Relaxed point defects in Ti (P63/mmc)

Each is one defect in a periodic cell, named by the atoms that it adds and removes. Nearby atoms may have rearranged, and its site needn't be the most stable one. Unless it was free, the lattice is the bulk crystal's, which may come from another functional.

Ge in place of one Ti atom (GeTi47), relaxed in r2SCAN:
48
Lattice="0 0 9.2752 8.8066 5.0845 0 -8.8066 5.0845 0" pbc="T T T"
Ti -2.887 1.733 1.159
Ge 0 1.695 1.159
Ti 2.887 1.733 1.159
Ti -1.477 4.176 1.159
Ti 1.477 4.176 1.159
Ti -4.427 4.25 1.159
Ti 4.427 4.25 1.159
Ti -2.936 6.779 1.159
Ti 0 6.752 1.159
Ti 2.936 6.779 1.159
Ti -1.41 9.344 1.159
Ti 1.41 9.344 1.159
Ti -1.426 0.872 3.461
Ti 1.426 0.872 3.461
Ti 0 3.341 3.461
Ti -2.983 3.417 3.499
Ti 2.983 3.417 3.499
Ti -1.47 5.894 3.473
Ti 1.47 5.894 3.473
Ti -4.435 5.952 3.473
Ti 4.435 5.952 3.473
Ti 0 8.42 3.499
Ti -2.902 8.491 3.473
Ti 2.902 8.491 3.473
Ti -2.916 1.689 5.797
Ti 0 1.695 5.797
Ti 2.916 1.689 5.797
Ti -4.423 4.249 5.797
Ti -1.453 4.223 5.797
Ti 1.453 4.223 5.797
Ti 4.423 4.249 5.797
Ti -7.343 4.257 5.797
Ti 7.343 4.257 5.797
Ti -2.936 6.779 5.797
Ti 0 6.756 5.797
Ti 2.936 6.779 5.797
Ti -1.426 0.872 8.133
Ti 1.426 0.872 8.133
Ti 0 3.341 8.133
Ti -2.983 3.417 8.095
Ti 2.983 3.417 8.095
Ti -1.47 5.894 8.121
Ti 1.47 5.894 8.121
Ti -4.435 5.952 8.121
Ti 4.435 5.952 8.121
Ti 0 8.42 8.095
Ti -2.902 8.491 8.121
Ti 2.902 8.491 8.121

One Ti vacancy (Ti47, net moment 0.8 μB), relaxed in r2SCAN:
47
Lattice="0 0 9.2752 8.8066 5.0845 0 -8.8066 5.0845 0" pbc="T T T"
Ti -2.924 1.74 1.159
Ti 2.924 1.74 1.159
Ti -4.411 4.242 1.159
Ti -1.501 4.205 1.159
Ti 1.501 4.205 1.159
Ti 4.411 4.242 1.159
Ti -2.936 6.779 1.159
Ti 0 6.77 1.159
Ti 2.936 6.779 1.159
Ti -1.423 9.309 1.159
Ti 1.423 9.309 1.159
Ti -1.451 0.857 3.474
Ti 1.451 0.857 3.474
Ti -2.944 3.394 3.493
Ti 0 3.37 3.474
Ti 2.944 3.394 3.493
Ti -4.422 5.946 3.473
Ti -1.471 5.909 3.473
Ti 1.471 5.909 3.473
Ti 4.422 5.946 3.473
Ti -2.914 8.483 3.473
Ti 0 8.465 3.493
Ti 2.914 8.483 3.473
Ti -2.916 1.683 5.797
Ti 0 1.695 5.797
Ti 2.916 1.683 5.797
Ti -4.404 4.237 5.797
Ti -1.448 4.226 5.797
Ti 1.448 4.226 5.797
Ti 4.404 4.237 5.797
Ti -7.339 4.26 5.797
Ti 7.339 4.26 5.797
Ti -2.936 6.779 5.797
Ti 0 6.779 5.797
Ti 2.936 6.779 5.797
Ti -1.451 0.857 8.12
Ti 1.451 0.857 8.12
Ti -2.944 3.394 8.101
Ti 0 3.37 8.12
Ti 2.944 3.394 8.101
Ti -4.422 5.946 8.121
Ti -1.471 5.909 8.121
Ti 1.471 5.909 8.121
Ti 4.422 5.946 8.121
Ti -2.914 8.483 8.121
Ti 0 8.465 8.101
Ti 2.914 8.483 8.121
